Relaxed crystal structures

Li3TeSe3Cl (R3m), relaxed in r2SCAN+rVV10:
{"group": "R3m", "cell": {"a": 7.832, "c": 11.418}, "sites": [["Li", "9b", 0.1683, 0.8317, 0], ["Te", "3a", 0, 0, 0.6579], ["Se", "9b", 0.1678, 0.8322, 0.2263], ["Cl", "3a", 0, 0, 0.9906]]}

TeBrCl (P21/c), relaxed in r2SCAN+rVV10:
{"group": "P2_1/c", "cell": {"a": 3.948, "b": 4.135, "c": 22.203, "beta": 90.27}, "sites": [["Te", "4e", 0.8177, 0.459, 0.1193], ["Cl", "4e", 0.2609, 0.2341, 0.0505], ["Br", "4e", 0.2715, 0.7015, 0.1953]]}

Cu2TeCl2 (P-1), relaxed in r2SCAN+rVV10:
{"group": "P-1", "cell": {"a": 6.094, "b": 6.346, "c": 6.547, "alpha": 61.69, "beta": 81.25, "gamma": 72.24}, "sites": [["Cu", "2i", -0.014, 0.1426, 0.176], ["Cu", "2i", 0.4917, 0.7023, 0.171], ["Te", "2i", 0.2633, 0.4508, 0.1053], ["Cl", "2i", 0.247, 0.1203, 0.7987], ["Cl", "2i", 0.239, 0.7976, 0.4274]]}

Cu2TeCl2 (R3), relaxed in r2SCAN+rVV10:
{"group": "R3", "cell": {"a": 15.035, "c": 5.916}, "sites": [["Te", "9b", 0.2524, 0.3366, 0.95], ["Cu", "9b", 0.0944, 0.162, 0.9499], ["Cu", "9b", 0.1699, 0.1112, 0.4484], ["Cl", "9b", 0.0553, 0.1647, 0.3276], ["Cl", "9b", 0.1707, 0.0688, 0.8211]]}
